Relaxed structures: Fm-3m Pd(110) on Pnma BiCuS2(100)

5 cells of Pd(110) on 1 of BiCuS2(100), with [001] along [010]; the film is strained by +4.4% and −0.1% in the plane and −1.4% along its normal. The learned potential PET-MAD placed the film on the substrate, for up to three pairs of terminations. DFT then relaxed up to 6 Å on each side of the interface, with the rest of the substrate held and the rest of the film rigid, and the same atoms of each slab alone.

The interface (Bi16Cu16Pd45S32), relaxed in r2SCAN+rVV10:
109
Lattice="3.8918 0 0 0 14.3842 0 0 0 50.4" pbc="T T F"
S 2.921 11.688 7.485
Bi 2.829 6.393 7.887
S 0.97 8.34 8.217
Bi 0.972 13.323 8.185
Cu 2.881 9.821 8.676
S 2.926 1.565 9.068
Cu 0.983 2.727 9.098
S 0.946 4.927 9.177
S 0.979 12.93 10.733
S 2.92 9.768 10.904
Bi 0.971 8.024 11.352
Bi 2.922 0.879 11.54
Cu 0.975 4.711 11.453
Cu 2.926 11.95 11.539
S 2.919 5.727 12.2
S 0.975 2.573 12.286
S 2.919 11.797 13.805
S 0.973 8.614 13.905
Bi 0.973 13.495 14.481
Cu 0.973 2.473 14.572
Cu 2.919 9.665 14.619
Bi 2.919 6.302 14.709
S 2.919 1.422 15.286
S 0.973 4.604 15.386
S 2.919 9.78 16.894
S 0.973 12.962 16.994
Bi 0.973 8.082 17.57
Cu 0.973 4.719 17.661
Cu 2.919 11.911 17.708
Bi 2.919 0.89 17.799
S 2.919 5.77 18.375
S 0.973 2.588 18.475
S 2.919 11.797 19.983
S 0.973 8.614 20.083
Bi 0.973 13.495 20.66
Cu 0.973 2.473 20.75
Cu 2.919 9.665 20.797
Bi 2.919 6.302 20.888
S 2.919 1.422 21.464
S 0.973 4.604 21.564
S 2.919 9.78 23.073
S 0.973 12.962 23.173
Bi 0.973 8.082 23.749
Cu 0.973 4.719 23.84
Cu 2.919 11.911 23.887
Bi 2.919 0.89 23.977
S 2.919 5.77 24.553
S 0.973 2.588 24.653
S 2.719 12.004 26.143
S 1.002 8.665 26.225
Cu 2.952 9.832 26.711
Cu 1 2.394 26.947
Bi 2.97 6.327 27.08
Bi 0.61 13.687 27.066
S 1.03 4.589 27.717
S 2.911 1.424 27.852
S 3.177 9.813 28.921
S 0.622 12.773 29.673
Cu 1.255 5.308 29.893
Cu 2.546 11.706 29.922
S 3.206 6.42 30.335
Bi 1.642 0.754 30.598
Bi 1.369 9.168 30.82
S 1.48 3.565 31.382
Pd 3.466 13.448 31.897
Pd 3.534 2.032 32.143
Pd 3.448 4.945 32.16
Pd 3.359 7.772 32.241
Pd 3.39 10.67 32.208
Pd 1.557 0.537 33.43
Pd 1.481 12.117 33.46
Pd 1.472 6.321 33.558
Pd 1.451 9.251 33.627
Pd 1.529 3.442 33.652
Pd 3.458 13.521 34.791
Pd 3.473 1.956 34.918
Pd 3.451 4.896 34.942
Pd 3.424 7.783 34.927
Pd 3.426 10.678 34.932
Pd 1.512 0.538 36.219
Pd 1.493 12.103 36.225
Pd 1.508 3.431 36.261
Pd 1.495 6.327 36.264
Pd 1.489 9.207 36.288
Pd 3.445 2.004 37.622
Pd 3.445 4.881 37.622
Pd 3.445 7.758 37.622
Pd 3.445 10.634 37.622
Pd 3.445 13.511 37.622
Pd 1.5 0.566 38.946
Pd 1.5 3.443 38.946
Pd 1.5 6.319 38.946
Pd 1.5 9.196 38.946
Pd 1.5 12.073 38.946
Pd 3.447 2.006 40.293
Pd 3.447 4.883 40.293
Pd 3.447 7.76 40.293
Pd 3.447 10.637 40.293
Pd 3.447 13.514 40.293
Pd 1.501 0.566 41.692
Pd 1.501 3.443 41.692
Pd 1.501 6.32 41.692
Pd 1.501 9.197 41.692
Pd 1.501 12.073 41.692
Pd 3.447 2.002 42.92
Pd 3.447 4.879 42.92
Pd 3.447 7.756 42.92
Pd 3.447 10.633 42.92
Pd 3.447 13.51 42.92

The strained slab of Fm-3m Pd(110) alone (Pd45), relaxed in r2SCAN+rVV10:
45
Lattice="3.8918 0 0 0 14.3842 0 0 0 24" pbc="T T F"
Pd 3.441 2.005 6.712
Pd 3.441 4.882 6.712
Pd 3.441 7.759 6.712
Pd 3.441 10.636 6.712
Pd 3.441 13.513 6.712
Pd 1.494 0.567 7.904
Pd 1.494 3.443 7.904
Pd 1.494 6.32 7.904
Pd 1.494 9.197 7.904
Pd 1.494 12.074 7.904
Pd 3.44 2.004 9.32
Pd 3.44 4.881 9.32
Pd 3.44 7.758 9.32
Pd 3.44 10.635 9.32
Pd 3.44 13.512 9.32
Pd 1.494 0.565 10.649
Pd 1.494 3.442 10.649
Pd 1.494 6.319 10.649
Pd 1.494 9.196 10.649
Pd 1.494 12.073 10.649
Pd 3.44 2.004 12.009
Pd 3.44 4.881 12.009
Pd 3.44 7.758 12.009
Pd 3.44 10.634 12.009
Pd 3.44 13.511 12.009
Pd 1.495 0.566 13.333
Pd 1.495 3.443 13.333
Pd 1.495 6.319 13.333
Pd 1.495 9.196 13.333
Pd 1.495 12.073 13.333
Pd 3.442 2.006 14.68
Pd 3.442 4.883 14.68
Pd 3.442 7.76 14.68
Pd 3.442 10.637 14.68
Pd 3.442 13.514 14.68
Pd 1.497 0.566 16.08
Pd 1.497 3.443 16.08
Pd 1.497 6.32 16.08
Pd 1.497 9.197 16.08
Pd 1.497 12.073 16.08
Pd 3.442 2.002 17.307
Pd 3.442 4.879 17.307
Pd 3.442 7.756 17.307
Pd 3.442 10.633 17.307
Pd 3.442 13.51 17.307
